Relaxed point defects in GeSe2 (P21/c)

Each is one defect in a periodic cell, named by the atoms that it adds and removes. Nearby atoms may have rearranged, and its site needn't be the most stable one. Unless it was free, the lattice is the bulk crystal's, which may come from another functional.

Al in place of one Ge atom (AlGe31Se64, charge +1), relaxed in r2SCAN+rVV10:
96
Lattice="6.8346 0 11.8585 7.235 0 -11.8267 0 16.9374 0" pbc="T T T"
Se 7.811 11.131 -10.604
Se 8.245 3.933 -9.942
Ge 6.164 16.914 -9.674
Ge 5.97 11.014 -9.117
Ge 8.204 8.46 -8.19
Se 5.874 8.862 -8.097
Se 7.089 3.248 -7.961
Se 5.375 16.444 -7.465
Se 6.066 12.665 -7.44
Se 9.461 10.188 -7.149
Se 8.668 6.476 -6.953
Se 5.416 10.449 -4.712
Se 11.137 14.038 -4.66
Se 4.094 14.068 -4.732
Se 7.675 14.182 -4.719
Se 9.033 0.546 -4.48
Se 4.659 6.645 -4.493
Se 8.147 4.237 -4.408
Se 8.234 8.069 -3.747
Se 11.81 2.989 -3.459
Ge 5.894 8.456 -3.527
Se 4.799 2.973 -3.355
Ge 2.453 2.612 -3.27
Ge 9.47 2.574 -3.323
Ge 2.334 13.717 -3.179
Ge 5.859 14.408 -3.221
Ge 9.352 13.7 -3.132
Ge 8.231 5.915 -2.752
Ge 11.8 5.229 -2.7
Ge 4.736 5.217 -2.614
Ge 4.643 11.078 -2.554
Ge 11.688 11.056 -2.553
Se 2.304 11.481 -2.396
Se 9.351 11.46 -2.371
Ge 8.158 16.923 -2.333
Se 5.811 16.568 -2.237
Se 13.008 12.735 -1.497
Se 5.913 12.801 -1.503
Se 12.116 9.042 -1.359
Se 5.124 9.076 -1.359
Se 2.301 15.11 -1.275
Se 9.313 15.131 -1.256
Se 8.638 1.995 -1.175
Se 9.986 5.602 -1.223
Se 1.597 2.013 -1.137
Se 6.484 5.776 -1.146
Se 2.975 5.572 -1.039
Se 11.796 1.719 1.031
Se 12.345 14.901 1.112
Se 7.597 11.294 1.205
Se 11.055 11.384 1.218
Se 5.241 15.028 1.234
Se 8.823 7.966 1.345
Se 4.014 11.355 1.255
Se 4.563 1.945 1.546
Se 8.036 4.151 1.547
Se 1.84 7.808 1.499
Se 1.286 16.897 1.839
Se 11.63 5.533 2.054
Se 8.104 0.417 2.209
Ge 5.781 0.003 2.496
Ge 9.321 5.943 2.472
Al 2.249 1.905 2.649
Se 4.7 5.539 2.653
Ge 5.811 11.038 2.734
Ge 11.781 3.297 2.779
Ge 2.355 5.897 2.793
Ge 2.247 11.637 2.814
Ge 9.301 11.777 2.767
Ge 8.295 2.553 3.253
Ge 11.659 14.386 3.316
Ge 4.516 14.321 3.403
Ge 4.808 3.348 3.54
Ge 8.119 8.538 3.556
Se 9.316 14.009 3.566
Se 2.204 13.848 3.651
Se 5.777 8.891 3.752
Se 5.894 12.674 4.424
Se 10.255 2.888 4.552
Se 9.302 10.315 4.622
Se 4.966 16.328 4.631
Se 8.691 6.525 4.684
Se 2.946 2.683 4.788
Se 6.595 2.707 4.91
Se 5.279 10.438 7.131
Se 7.471 14.241 7.128
Se 4.637 6.652 7.25
Se 8.823 0.6 7.421
Se 8.107 4.373 7.509
Se 8.12 8.104 8.274
Ge 5.766 8.459 8.335
Ge 5.675 14.396 8.664
Ge 8.075 5.948 9.259
Ge 7.965 16.926 9.567
Se 5.618 16.557 9.66
Se 6.245 5.681 10.729

Al in place of one Ge atom (AlGe31Se64, charge +3), loosely relaxed in r2SCAN+rVV10:
96
Lattice="6.8346 0 11.8585 7.235 0 -11.8267 0 16.9374 0" pbc="T T T"
Se 7.672 10.959 -10.469
Se 8.385 0.315 -9.731
Ge 6 16.918 -9.533
Ge 5.606 10.96 -9.136
Ge 8.311 2.41 -8.71
Al 7.971 9.262 -8.609
Se 5.709 8.775 -8.245
Se 5.77 12.618 -7.481
Se 5.171 16.341 -7.379
Se 9.428 6.943 -7.1
Se 6.672 2.627 -7.039
Se 9.035 10.69 -6.995
Se 5.428 10.413 -4.817
Se 4.061 14.115 -4.795
Se 7.646 14.236 -4.808
Se 11.132 14.137 -4.717
Se 8.953 0.658 -4.59
Se 4.857 6.635 -4.613
Se 8.345 4.487 -4.509
Se 8.349 8.174 -3.623
Ge 5.987 8.464 -3.578
Se 11.841 2.947 -3.483
Se 4.823 3.003 -3.491
Ge 9.479 2.665 -3.427
Ge 2.481 2.597 -3.293
Ge 5.837 14.431 -3.292
Ge 2.316 13.722 -3.243
Ge 9.336 13.781 -3.219
Ge 4.821 5.242 -2.705
Ge 11.867 5.169 -2.669
Ge 8.342 5.992 -2.687
Ge 4.62 11.062 -2.669
Ge 11.655 11.053 -2.615
Se 2.279 11.457 -2.53
Ge 8.118 0.088 -2.43
Se 9.335 11.554 -2.398
Se 5.785 16.587 -2.277
Se 13.007 12.726 -1.572
Se 5.881 12.78 -1.603
Se 5.079 9.071 -1.455
Se 12.065 9.038 -1.412
Se 9.288 15.234 -1.356
Se 8.587 2.112 -1.293
Se 2.303 15.083 -1.311
Se 10.089 5.594 -1.161
Se 6.551 5.703 -1.167
Se 1.709 1.994 -1.128
Se 3.075 5.637 -1.146
Se 7.369 11.151 1.124
Se 10.84 11.413 1.08
Se 5.648 14.832 1.117
Se 12.293 14.948 1.137
Se 4.985 1.67 1.229
Se 11.798 1.9 1.344
Se 3.76 11.069 1.262
Se 8.953 7.835 1.473
Se 8.18 4.122 1.678
Se 1.129 4.373 1.775
Se 8.487 0.311 2.236
Ge 6.156 16.806 2.307
Se 4.93 5.284 2.538
Se 2.558 7.903 2.55
Se 11.795 5.482 2.555
Ge 9.072 11.763 2.642
Ge 9.446 5.865 2.72
Ge 5.622 10.879 2.694
Ge 2.148 11.871 2.846
Ge 5.033 3.004 3.135
Se 2.208 14.185 3.142
Ge 4.598 14.33 3.201
Ge 8.36 2.427 3.317
Ge 11.79 3.237 3.293
Ge 11.416 14.372 3.277
Ge 2.724 5.086 3.379
Se 9.054 14.011 3.396
Ge 8.107 8.474 3.6
Se 5.733 8.756 3.761
Se 5.616 12.53 4.374
Se 5.167 16.294 4.417
Se 2.998 2.883 4.558
Se 9.133 10.398 4.576
Se 6.525 2.451 4.847
Se 10.064 2.846 4.863
Se 8.647 6.542 4.853
Se 5.165 10.381 7.055
Se 7.45 14.238 7.061
Se 4.735 6.551 7.235
Se 8.815 0.593 7.39
Se 8.071 4.334 7.498
Se 8.104 8.108 8.223
Ge 5.747 8.451 8.297
Ge 5.679 14.431 8.618
Ge 8.116 5.943 9.222
Ge 8 0.004 9.552
Se 5.651 16.561 9.683
Se 6.319 5.662 10.736

Al in place of one Ge atom (AlGe31Se64, atomic moments summing to 0.6 μB), relaxed in r2SCAN+rVV10:
96
Lattice="6.8346 0 11.8585 7.235 0 -11.8267 0 16.9374 0" pbc="T T T"
Se 7.815 11.183 -10.687
Se 8.419 0.385 -9.61
Ge 6.076 0.007 -9.472
Ge 6.023 10.975 -9.198
Ge 8.37 2.535 -8.597
Ge 8.295 8.488 -8.235
Se 5.938 8.842 -8.144
Se 6.056 12.591 -7.471
Se 5.252 16.343 -7.319
Se 9.362 10.314 -7.169
Se 6.564 2.733 -7.078
Se 8.783 6.48 -7.069
Se 7.701 14.188 -4.759
Se 5.509 10.476 -4.71
Se 4.125 14.049 -4.746
Se 11.171 14.052 -4.712
Se 4.791 6.694 -4.598
Se 9.048 0.589 -4.511
Se 8.202 4.314 -4.362
Se 8.326 8.095 -3.672
Se 4.788 3.017 -3.492
Se 11.825 2.997 -3.477
Ge 5.984 8.475 -3.536
Ge 2.451 2.605 -3.319
Ge 9.485 2.599 -3.317
Ge 2.365 13.699 -3.192
Ge 9.39 13.708 -3.181
Ge 5.894 14.412 -3.242
Ge 11.807 5.239 -2.714
Ge 4.771 5.257 -2.727
Ge 8.268 5.946 -2.666
Ge 4.69 11.074 -2.557
Ge 11.71 11.059 -2.58
Se 2.346 11.466 -2.412
Se 9.371 11.472 -2.405
Ge 8.193 16.934 -2.366
Se 5.847 16.573 -2.261
Se 5.939 12.818 -1.512
Se 13.008 12.76 -1.523
Se 12.15 9.039 -1.409
Se 5.161 9.064 -1.379
Se 2.353 15.136 -1.319
Se 9.366 15.139 -1.307
Se 1.647 1.987 -1.168
Se 8.674 1.982 -1.17
Se 3.002 5.624 -1.189
Se 10.043 5.592 -1.168
Se 6.46 5.742 -1.15
Se 7.603 11.219 1.183
Se 3.998 11.321 1.205
Se 11.051 11.34 1.201
Se 12.438 14.95 1.198
Se 5.313 14.963 1.232
Se 4.689 1.793 1.339
Se 11.716 1.796 1.339
Se 1.913 7.906 1.439
Se 8.925 7.89 1.436
Se 1.067 4.173 1.54
Se 8.112 4.153 1.556
Se 8.213 0.37 2.251
Ge 5.866 0.004 2.406
Se 4.689 5.476 2.431
Se 11.72 5.473 2.452
Ge 2.348 5.882 2.603
Ge 9.378 5.874 2.616
Ge 5.773 11.008 2.674
Ge 9.297 11.695 2.751
Al 2.238 11.751 2.754
Ge 4.672 3.237 3.203
Ge 11.707 3.23 3.213
Ge 8.168 2.524 3.254
Ge 11.635 14.332 3.351
Ge 4.537 14.373 3.406
Se 9.295 13.934 3.526
Ge 8.081 8.479 3.589
Se 5.738 8.857 3.701
Se 2.237 13.96 3.652
Se 5.859 12.632 4.391
Se 9.27 10.272 4.634
Se 5.081 16.375 4.58
Se 2.902 2.878 4.739
Se 6.367 2.753 4.773
Se 9.941 2.874 4.756
Se 8.562 6.482 4.765
Se 5.244 10.443 7.079
Se 7.509 14.204 7.097
Se 4.583 6.647 7.219
Se 8.838 0.594 7.349
Se 8.001 4.314 7.484
Se 8.098 8.104 8.143
Ge 5.747 8.453 8.264
Ge 5.707 14.408 8.621
Ge 8.064 5.959 9.165
Ge 8.006 16.933 9.5
Se 5.659 16.559 9.628
Se 6.259 5.749 10.683

Al in place of one Ge atom (AlGe31Se64, charge +2, atomic moments summing to 0.6 μB), loosely relaxed in r2SCAN+rVV10:
96
Lattice="6.8346 0 11.8585 7.235 0 -11.8267 0 16.9374 0" pbc="T T T"
Se 7.685 10.972 -10.467
Se 8.353 0.313 -9.705
Ge 5.967 16.917 -9.519
Ge 5.638 10.971 -9.115
Ge 8.264 2.424 -8.717
Al 7.979 9.2 -8.659
Se 5.71 8.771 -8.261
Se 5.827 12.636 -7.473
Se 5.144 16.345 -7.362
Se 9.461 7.041 -7.248
Se 6.619 2.662 -7.055
Se 9.12 10.556 -7.038
Se 5.463 10.444 -4.792
Se 4.097 14.082 -4.766
Se 7.694 14.217 -4.794
Se 11.173 14.127 -4.683
Se 9.006 0.646 -4.596
Se 4.835 6.665 -4.62
Se 8.352 4.465 -4.525
Se 8.359 8.151 -3.691
Ge 6 8.474 -3.587
Se 4.833 3.009 -3.493
Se 11.86 2.972 -3.493
Ge 9.502 2.661 -3.437
Ge 2.495 2.602 -3.301
Ge 5.884 14.427 -3.281
Ge 2.36 13.718 -3.195
Ge 9.372 13.769 -3.19
Ge 11.866 5.199 -2.69
Ge 4.821 5.252 -2.731
Ge 8.352 5.987 -2.724
Ge 4.677 11.07 -2.633
Ge 11.696 11.063 -2.575
Ge 8.153 0.078 -2.438
Se 2.339 11.468 -2.447
Se 9.372 11.541 -2.381
Se 5.821 16.592 -2.3
Se 5.943 12.793 -1.579
Se 13.029 12.738 -1.515
Se 12.108 9.044 -1.38
Se 5.152 9.07 -1.438
Se 8.616 2.104 -1.305
Se 2.366 15.114 -1.288
Se 9.328 15.241 -1.343
Se 3.079 5.62 -1.157
Se 10.085 5.597 -1.179
Se 6.559 5.715 -1.204
Se 1.719 2.01 -1.132
Se 10.851 11.431 1.123
Se 4.894 1.613 1.23
Se 7.396 11.149 1.16
Se 3.809 11.222 1.246
Se 5.553 14.8 1.165
Se 12.265 14.945 1.157
Se 11.757 1.881 1.334
Se 8.892 7.841 1.461
Se 8.144 4.1 1.627
Se 1.061 4.354 1.717
Se 8.417 0.306 2.228
Se 2.493 7.849 2.315
Ge 6.09 16.778 2.326
Se 4.883 5.259 2.424
Se 11.73 5.478 2.521
Ge 9.38 5.858 2.681
Ge 5.627 10.909 2.71
Ge 9.085 11.744 2.697
Ge 2.16 11.843 2.867
Ge 4.964 2.999 3.093
Ge 8.3 2.427 3.292
Ge 11.732 3.236 3.268
Ge 2.674 5.127 3.276
Se 2.181 14.142 3.293
Ge 4.567 14.314 3.277
Ge 11.414 14.359 3.306
Se 9.061 13.985 3.461
Ge 8.056 8.465 3.599
Se 5.685 8.762 3.733
Se 5.637 12.526 4.423
Se 2.945 2.947 4.531
Se 5.137 16.299 4.459
Se 9.121 10.347 4.607
Se 6.464 2.495 4.813
Se 10.008 2.842 4.837
Se 8.576 6.505 4.82
Se 5.243 10.414 7.102
Se 7.486 14.221 7.114
Se 4.702 6.611 7.243
Se 8.842 0.586 7.398
Se 8.063 4.325 7.499
Se 8.131 8.112 8.237
Ge 5.779 8.461 8.323
Ge 5.709 14.428 8.663
Ge 8.122 5.941 9.214
Ge 8.032 0.006 9.564
Se 5.684 16.567 9.705
Se 6.315 5.676 10.722

Al in place of one Ge atom (AlGe31Se64, charge -1), relaxed in r2SCAN+rVV10:
96
Lattice="6.8346 0 11.8585 7.235 0 -11.8267 0 16.9374 0" pbc="T T T"
Se 7.819 11.16 -10.684
Se 8.416 0.377 -9.593
Ge 6.072 16.934 -9.469
Ge 6.034 10.973 -9.2
Ge 8.371 2.533 -8.602
Ge 8.288 8.514 -8.219
Se 5.92 8.826 -8.187
Se 6.08 12.602 -7.475
Se 5.238 16.335 -7.32
Se 9.389 10.286 -7.155
Se 6.565 2.737 -7.082
Se 8.732 6.465 -7.084
Se 7.713 14.201 -4.769
Se 5.507 10.479 -4.709
Se 4.13 14.04 -4.746
Se 11.175 14.06 -4.72
Se 4.791 6.691 -4.602
Se 9.053 0.591 -4.511
Se 8.206 4.318 -4.364
Se 8.318 8.095 -3.673
Se 4.784 3.016 -3.489
Se 11.823 3.003 -3.471
Ge 5.974 8.48 -3.535
Ge 2.446 2.602 -3.319
Ge 9.483 2.602 -3.316
Ge 5.907 14.406 -3.251
Ge 2.372 13.705 -3.186
Ge 9.397 13.713 -3.19
Ge 11.803 5.249 -2.718
Ge 4.765 5.26 -2.729
Ge 8.262 5.951 -2.667
Ge 4.697 11.085 -2.554
Ge 11.72 11.073 -2.58
Se 2.353 11.472 -2.408
Se 9.382 11.48 -2.41
Ge 8.193 16.933 -2.368
Se 5.849 16.572 -2.275
Se 5.949 12.825 -1.511
Se 13.02 12.766 -1.512
Se 12.138 9.047 -1.409
Se 5.152 9.069 -1.378
Se 2.371 15.143 -1.311
Se 9.369 15.144 -1.311
Se 1.643 1.984 -1.169
Se 8.666 1.984 -1.172
Se 3.002 5.626 -1.184
Se 10.038 5.592 -1.169
Se 6.456 5.734 -1.15
Se 7.606 11.185 1.19
Se 4.008 11.339 1.205
Se 11.055 11.367 1.207
Se 12.426 14.949 1.199
Se 5.333 14.963 1.22
Se 4.693 1.799 1.343
Se 11.713 1.789 1.341
Se 1.9 7.914 1.443
Se 8.917 7.887 1.438
Se 1.084 4.161 1.53
Se 8.125 4.149 1.558
Se 8.206 0.371 2.263
Ge 5.856 16.93 2.408
Se 4.676 5.485 2.451
Se 11.724 5.474 2.465
Ge 2.329 5.897 2.603
Ge 9.38 5.879 2.62
Ge 5.763 11.027 2.678
Al 2.233 11.709 2.772
Ge 9.293 11.687 2.75
Ge 4.669 3.244 3.204
Ge 11.705 3.227 3.209
Ge 8.167 2.523 3.259
Ge 4.519 14.339 3.384
Ge 11.63 14.311 3.353
Se 9.288 13.925 3.536
Ge 8.071 8.489 3.591
Se 2.23 13.946 3.602
Se 5.737 8.871 3.716
Se 5.917 12.664 4.37
Se 9.286 10.26 4.634
Se 5.054 16.354 4.564
Se 2.901 2.869 4.74
Se 6.366 2.765 4.775
Se 9.945 2.865 4.759
Se 8.557 6.483 4.764
Se 5.285 10.469 7.089
Se 7.516 14.209 7.106
Se 4.57 6.663 7.22
Se 8.841 0.59 7.351
Se 8.002 4.314 7.483
Se 8.089 8.097 8.151
Ge 5.74 8.47 8.265
Ge 5.704 14.397 8.621
Ge 8.062 5.956 9.171
Ge 8.008 16.924 9.504
Se 5.664 16.553 9.626
Se 6.254 5.746 10.684

As in place of one Se atom (AsGe32Se63, charge -1), relaxed in r2SCAN+rVV10:
96
Lattice="6.8346 0 11.8585 7.235 0 -11.8267 0 16.9374 0" pbc="T T T"
Se 7.793 11.204 -10.692
Se 8.439 0.398 -9.554
Ge 6.113 0.023 -9.47
Ge 6.002 10.962 -9.165
Ge 8.456 2.558 -8.463
Ge 8.324 8.41 -8.254
Se 5.959 8.812 -8.169
Se 6.04 12.608 -7.48
Se 5.233 16.343 -7.333
Se 9.473 10.263 -7.231
Se 6.528 2.68 -7.05
Se 8.867 6.396 -7.095
As 10.092 3.066 -6.866
Se 4.107 14.063 -4.764
Se 7.694 14.202 -4.783
Se 5.496 10.437 -4.747
Se 11.145 14.059 -4.75
Se 9.086 0.656 -4.585
Se 4.814 6.65 -4.57
Se 8.208 4.354 -4.325
Se 8.324 8.102 -3.621
Ge 5.978 8.46 -3.535
Se 4.807 2.999 -3.43
Se 11.851 3.02 -3.427
Ge 2.464 2.6 -3.286
Ge 9.505 2.623 -3.321
Ge 5.886 14.419 -3.269
Ge 2.344 13.712 -3.215
Ge 9.379 13.704 -3.206
Ge 4.792 5.24 -2.675
Ge 11.823 5.255 -2.67
Ge 8.27 5.953 -2.606
Ge 4.669 11.07 -2.609
Ge 11.706 11.066 -2.593
Se 2.326 11.464 -2.469
Se 9.363 11.458 -2.457
Ge 8.217 16.931 -2.442
Se 5.862 16.568 -2.277
Se 5.932 12.797 -1.561
Se 12.968 12.792 -1.542
Se 5.107 9.068 -1.401
Se 12.155 9.066 -1.386
Se 2.321 15.115 -1.321
Se 9.38 15.141 -1.344
Se 8.69 1.955 -1.192
Se 1.632 1.968 -1.148
Se 3.017 5.589 -1.143
Se 10.059 5.609 -1.123
Se 6.462 5.76 -1.089
Se 7.594 11.198 1.151
Se 4.014 11.328 1.16
Se 11.055 11.314 1.196
Se 5.409 14.963 1.188
Se 12.443 14.969 1.187
Se 11.719 1.791 1.346
Se 4.704 1.813 1.385
Se 1.923 7.856 1.409
Se 8.969 7.87 1.424
Se 1.033 4.124 1.577
Se 8.138 4.141 1.568
Se 8.22 0.373 2.294
Ge 5.869 0.021 2.392
Se 4.719 5.397 2.361
Se 11.751 5.46 2.475
Ge 2.395 5.814 2.557
Ge 9.412 5.853 2.62
Ge 5.784 10.982 2.664
Ge 2.25 11.676 2.712
Ge 9.282 11.695 2.725
Ge 11.724 3.211 3.232
Ge 8.162 2.53 3.29
Ge 4.577 3.205 3.335
Ge 4.574 14.339 3.321
Ge 11.619 14.344 3.322
Se 2.233 13.926 3.454
Se 9.273 13.941 3.467
Ge 8.093 8.463 3.557
Se 5.744 8.818 3.64
Se 5.841 12.605 4.366
Se 5.01 16.333 4.535
Se 9.248 10.276 4.608
Se 6.386 2.738 4.808
Se 9.948 2.888 4.771
Se 8.582 6.486 4.761
Se 5.306 10.443 7.097
Se 7.492 14.207 7.069
Se 4.605 6.665 7.262
Se 8.868 0.596 7.365
Se 8.029 4.319 7.511
Se 8.129 8.096 8.206
Ge 5.782 8.46 8.302
Ge 5.68 14.417 8.58
Ge 8.084 5.943 9.212
Ge 7.995 16.93 9.498
Se 5.643 16.569 9.578
Se 6.275 5.755 10.728

As in place of one Se atom (AsGe32Se63, charge +1), loosely relaxed in r2SCAN+rVV10:
96
Lattice="6.8346 0 11.8585 7.235 0 -11.8267 0 16.9374 0" pbc="T T T"
Se 7.77 11.024 -10.442
Se 8.486 0.386 -9.464
Ge 6.138 0.008 -9.392
Ge 8.122 9.021 -8.999
Ge 5.731 11.024 -9.031
Ge 8.388 2.587 -8.564
Se 5.871 8.757 -8.3
Se 5.938 12.625 -7.363
Se 9.435 10.064 -7.284
Se 5.229 16.369 -7.257
Se 6.55 2.733 -7.064
Se 9.418 5.611 -7.064
Se 5.515 10.44 -4.738
Se 4.096 14.109 -4.721
Se 11.135 14.066 -4.669
Se 7.68 14.209 -4.71
Se 4.815 6.657 -4.598
Se 9.046 0.587 -4.441
Se 8.148 4.243 -4.266
Se 8.347 8.08 -3.689
Ge 6.003 8.45 -3.554
Se 4.808 2.983 -3.481
Se 11.843 3.006 -3.441
Ge 2.463 2.591 -3.327
Ge 9.51 2.582 -3.234
Ge 2.334 13.708 -3.187
Ge 5.863 14.425 -3.207
Ge 9.365 13.698 -3.133
Ge 4.812 5.223 -2.725
Ge 11.834 5.25 -2.69
Ge 8.298 5.952 -2.649
Ge 4.665 11.057 -2.605
Ge 11.711 11.066 -2.541
Se 2.322 11.45 -2.468
Se 9.368 11.453 -2.376
Ge 8.198 16.92 -2.296
Se 5.849 16.564 -2.184
Se 5.91 12.778 -1.524
Se 12.99 12.78 -1.493
Se 5.138 9.051 -1.413
Se 12.187 9.059 -1.351
Se 2.325 15.129 -1.306
Se 9.36 15.113 -1.25
Se 1.642 1.975 -1.183
Se 3.019 5.549 -1.203
Se 8.712 1.951 -1.088
Se 10.07 5.61 -1.148
Se 6.485 5.767 -1.147
Se 1.976 7.703 1.232
Se 3.935 11.349 1.218
Se 7.534 11.271 1.161
Se 10.985 11.448 1.18
Se 12.482 14.94 1.279
Se 5.357 14.959 1.252
Se 4.612 1.762 1.376
Se 11.783 1.758 1.362
Se 8.98 7.892 1.401
Se 1.003 4.12 1.459
Se 8.164 4.153 1.543
Se 4.809 5.415 2.019
Se 8.187 0.381 2.296
Ge 5.844 0.031 2.423
Se 11.756 5.451 2.412
Ge 2.489 5.706 2.426
Ge 9.424 5.879 2.599
Ge 5.757 10.995 2.692
Ge 9.205 11.776 2.738
Ge 2.342 11.771 2.903
Ge 4.709 3.337 3.142
Ge 11.719 3.219 3.215
Ge 8.183 2.549 3.268
Ge 4.557 14.385 3.401
Ge 11.566 14.392 3.397
Ge 8.12 8.485 3.538
Se 9.217 14.01 3.508
Se 2.182 13.992 3.577
Se 5.766 8.838 3.662
Se 5.733 12.583 4.437
Se 9.287 10.303 4.581
Se 5.005 16.39 4.589
Se 6.356 2.823 4.743
Se 8.617 6.514 4.747
Se 9.955 2.891 4.762
As 2.893 3.302 4.818
Se 5.281 10.456 7.135
Se 7.472 14.2 7.104
Se 8.834 0.583 7.338
Se 4.633 6.687 7.263
Se 8.018 4.305 7.468
Se 8.15 8.112 8.191
Ge 5.804 8.474 8.327
Ge 5.688 14.423 8.642
Ge 8.092 5.943 9.153
Ge 7.995 16.929 9.486
Se 5.647 16.572 9.632
Se 6.298 5.755 10.691

As in place of one Se atom (AsGe32Se63, atomic moments summing to 0.5 μB), relaxed in r2SCAN+rVV10:
96
Lattice="6.8346 0 11.8585 7.235 0 -11.8267 0 16.9374 0" pbc="T T T"
Se 7.803 11.194 -10.67
Se 8.398 0.344 -9.617
Ge 6.058 0.001 -9.486
Ge 5.987 10.998 -9.163
Ge 8.399 2.464 -8.524
Ge 8.281 8.478 -8.275
Se 5.938 8.849 -8.157
Se 6.05 12.619 -7.458
Se 5.227 16.352 -7.327
Se 9.477 10.259 -7.223
Se 6.545 2.708 -7.063
Se 8.731 6.495 -7.067
Se 5.504 10.454 -4.734
Se 4.119 14.054 -4.735
Se 11.148 14.066 -4.709
Se 7.702 14.201 -4.743
Se 4.788 6.676 -4.614
Se 9.076 0.56 -4.476
Se 8.324 4.286 -4.415
Se 8.33 8.092 -3.702
Ge 5.982 8.456 -3.556
Se 4.801 2.994 -3.502
Se 11.895 2.969 -3.4
Ge 2.46 2.599 -3.336
Ge 9.55 2.57 -3.294
Ge 2.354 13.705 -3.188
Ge 9.384 13.706 -3.162
Ge 5.89 14.412 -3.235
Ge 4.789 5.235 -2.746
Ge 11.854 5.228 -2.687
Ge 8.316 5.932 -2.718
Ge 4.689 11.064 -2.586
Ge 11.713 11.062 -2.582
Se 2.348 11.465 -2.419
Se 9.373 11.462 -2.411
Ge 8.19 16.923 -2.332
Se 5.84 16.571 -2.246
Se 5.959 12.787 -1.533
Se 12.992 12.774 -1.524
Se 5.15 9.052 -1.403
Se 12.157 9.051 -1.391
Se 2.337 15.14 -1.316
Se 9.352 15.123 -1.274
Se 1.647 1.989 -1.187
Se 8.671 1.99 -1.166
Se 3.049 5.586 -1.168
Se 10.061 5.59 -1.18
Se 6.512 5.695 -1.204
Se 7.596 11.231 1.184
Se 4.021 11.378 1.197
Se 11.052 11.353 1.193
Se 12.407 14.942 1.197
Se 5.334 14.992 1.175
Se 11.711 1.794 1.328
Se 4.742 1.89 1.307
Se 1.884 7.857 1.41
Se 8.93 7.874 1.409
Se 8.106 4.152 1.549
Se 1.097 4.105 1.596
Ge 5.843 0.054 2.337
Se 8.2 0.361 2.281
Se 11.73 5.466 2.442
Se 4.675 5.496 2.553
Ge 2.329 5.859 2.619
Ge 9.387 5.863 2.601
Ge 5.793 11.043 2.704
Ge 2.246 11.702 2.737
Ge 9.297 11.7 2.75
Ge 11.72 3.223 3.207
Ge 8.189 2.528 3.252
Ge 4.656 3.237 3.264
Ge 4.516 14.386 3.322
Ge 11.609 14.34 3.352
Se 2.187 13.944 3.501
Se 9.272 13.935 3.525
Ge 8.096 8.48 3.558
Se 5.755 8.887 3.704
Se 5.826 12.693 4.389
Se 4.951 16.425 4.491
Se 9.295 10.257 4.616
Se 8.56 6.484 4.744
Se 6.408 2.747 4.78
Se 9.955 2.885 4.754
As 2.974 2.591 4.873
Se 5.293 10.442 7.099
Se 7.501 14.193 7.095
Se 8.837 0.589 7.336
Se 4.629 6.643 7.25
Se 8.035 4.337 7.486
Se 8.135 8.101 8.201
Ge 5.786 8.457 8.295
Ge 5.695 14.408 8.611
Ge 8.101 5.948 9.202
Ge 7.997 16.935 9.487
Se 5.651 16.56 9.611
Se 6.296 5.739 10.72

As in place of one Se atom (AsGe32Se63, charge +3), loosely relaxed in r2SCAN+rVV10:
96
Lattice="6.8346 0 11.8585 7.235 0 -11.8267 0 16.9374 0" pbc="T T T"
Se 7.804 11.058 -10.449
Se 8.474 0.372 -9.453
Ge 6.113 16.93 -9.389
Ge 5.733 11.06 -9.089
Ge 8.095 9.039 -9.039
Ge 8.349 2.545 -8.521
Se 5.837 8.783 -8.384
Se 5.902 12.617 -7.372
Se 9.395 10.028 -7.287
Se 5.211 16.376 -7.256
Se 6.525 2.714 -7.023
Se 9.49 5.553 -7.045
Se 5.441 10.421 -4.714
Se 4.091 14.075 -4.718
Se 11.131 14.06 -4.679
Se 7.668 14.202 -4.708
Se 4.852 6.63 -4.584
Se 9.008 0.595 -4.446
Se 8.171 4.272 -4.255
Se 8.319 8.116 -3.626
Se 4.806 2.961 -3.515
Ge 5.963 8.453 -3.509
Ge 2.46 2.595 -3.359
Se 11.847 2.981 -3.406
Ge 9.512 2.574 -3.234
Ge 2.323 13.716 -3.186
Ge 5.854 14.405 -3.202
Ge 9.363 13.716 -3.14
Ge 4.822 5.19 -2.719
Ge 11.853 5.231 -2.678
Ge 8.307 5.979 -2.61
Ge 4.631 11.049 -2.57
Ge 11.709 11.063 -2.555
Se 2.295 11.478 -2.389
Se 9.375 11.487 -2.33
Ge 8.14 16.93 -2.306
Se 5.802 16.546 -2.171
Se 5.901 12.768 -1.507
Se 13.014 12.768 -1.51
Se 5.082 9.042 -1.373
Se 12.186 9.056 -1.366
Se 2.309 15.172 -1.327
Se 1.648 1.991 -1.206
Se 3.023 5.527 -1.205
Se 9.317 15.133 -1.249
Se 8.637 1.974 -1.099
Se 10.101 5.633 -1.135
Se 6.49 5.707 -1.12
Se 7.545 11.229 1.138
Se 10.993 11.532 1.124
Se 1.966 7.696 1.228
Se 3.96 11.357 1.244
Se 5.335 14.938 1.245
Se 12.449 14.943 1.278
Se 4.64 1.758 1.36
Se 11.834 1.796 1.35
Se 9.003 7.911 1.396
Se 1.009 4.064 1.484
Se 8.183 4.2 1.541
Se 4.788 5.403 2.024
Se 8.208 0.414 2.199
Ge 5.874 0.001 2.398
Se 11.793 5.454 2.417
Ge 2.459 5.703 2.427
Ge 9.461 5.914 2.605
Ge 5.788 10.989 2.699
Ge 9.212 11.805 2.697
Ge 2.355 11.756 2.924
Ge 4.698 3.308 3.149
Ge 8.19 2.562 3.23
Ge 11.72 3.228 3.227
Ge 4.594 14.358 3.425
Ge 11.529 14.395 3.401
Ge 8.17 8.519 3.543
Se 9.181 14.033 3.491
Se 5.813 8.834 3.69
Se 2.227 13.964 3.66
Se 5.825 12.584 4.443
Se 9.336 10.344 4.557
Se 5.092 16.377 4.588
Se 6.373 2.804 4.73
Se 9.945 2.872 4.752
As 2.89 3.265 4.841
Se 8.696 6.555 4.762
Se 5.224 10.436 7.107
Se 7.469 14.217 7.103
Se 4.718 6.627 7.247
Se 8.771 0.604 7.301
Se 8.028 4.334 7.444
Se 8.151 8.125 8.174
Ge 5.795 8.479 8.311
Ge 5.676 14.42 8.636
Ge 8.104 5.96 9.149
Ge 7.95 0.014 9.464
Se 5.615 16.566 9.637
Se 6.324 5.737 10.703
